Relaxed point defects in Mg2Mo3O8 (P63mc)

Each is one defect in a periodic cell, named by the atoms that it adds and removes. Nearby atoms may have rearranged, and its site needn't be the most stable one. Unless it was free, the lattice is the bulk crystal's, which may come from another functional.

One Mo vacancy (Mg12Mo17O48), relaxed in r2SCAN:
77
Lattice="8.6305 4.9828 0 -8.6305 4.9828 0 2.8768 4.9828 9.9229" pbc="T T T"
Mg -0.001 3.313 0.037
Mg 2.886 8.304 0.038
O 0 9.971 0.544
O -2.892 4.974 0.562
O 2.883 4.971 0.56
O -1.551 2.428 0.829
O 1.551 2.418 0.823
O -5.75 5.105 0.823
O -0.005 5.109 0.8
O 5.743 5.111 0.815
O -4.422 7.411 0.819
O -1.34 7.416 0.793
O 1.322 7.405 0.782
O 4.417 7.411 0.84
Mo -0.004 8.51 1.945
Mo -2.881 3.532 1.983
Mo 2.873 3.524 1.98
Mo -7.373 5.695 1.973
Mo -4.134 5.707 1.983
Mo -1.626 5.709 1.956
Mo 1.617 5.701 1.959
Mo 4.128 5.7 1.985
Mo 7.37 5.697 1.968
O -5.754 6.635 3.045
O -0.005 6.649 2.982
O 5.75 6.636 3.029
O 1.415 4.14 3.118
O 4.317 4.141 3.145
O -1.434 4.16 3.129
O -2.87 6.649 3.134
O 2.862 6.642 3.141
O 8.635 6.638 3.115
O -1.444 9.119 3.125
O 1.44 9.108 3.123
O 4.314 9.134 3.153
Mg -0.046 3.284 4.32
Mg -2.874 8.29 4.354
Mg 2.889 8.305 4.37
Mg -0.006 6.777 4.915
Mg 5.788 6.675 5.002
Mg 2.919 11.605 5.036
O 0.01 9.926 5.513
O 2.899 4.812 5.589
O 0.169 4.961 5.619
O 7.421 7.384 5.682
O 5.706 9.974 5.7
O -4.152 7.533 5.819
O -1.542 7.542 5.781
O 1.565 7.504 5.794
O 4.194 7.485 5.804
O -2.901 9.846 5.804
O 2.886 9.8 5.816
O 1.366 12.534 5.786
Mo 1.316 4.326 6.8
Mo -4.43 9.227 6.946
Mo -1.223 9.234 6.944
Mo -0.058 11.438 6.87
Mo -2.796 6.383 7.015
Mo 2.853 6.415 6.962
Mo 4.562 9.169 7.033
Mo 1.266 9.251 6.953
O 2.992 13.314 7.947
O -2.888 8.332 7.994
O 2.86 8.271 7.998
O 8.847 8.282 7.976
O 4.267 10.816 8.037
O 1.352 5.836 8.069
O 4.322 5.84 8.084
O 0.019 8.319 8.128
O 5.574 8.267 8.094
O -1.444 10.808 8.093
O 1.453 10.815 8.06
O 7.126 10.983 8.091
Mg 5.772 6.634 9.309
Mg -0.011 6.669 9.324
Mg 2.844 11.639 9.253
Mg 8.614 8.316 9.912
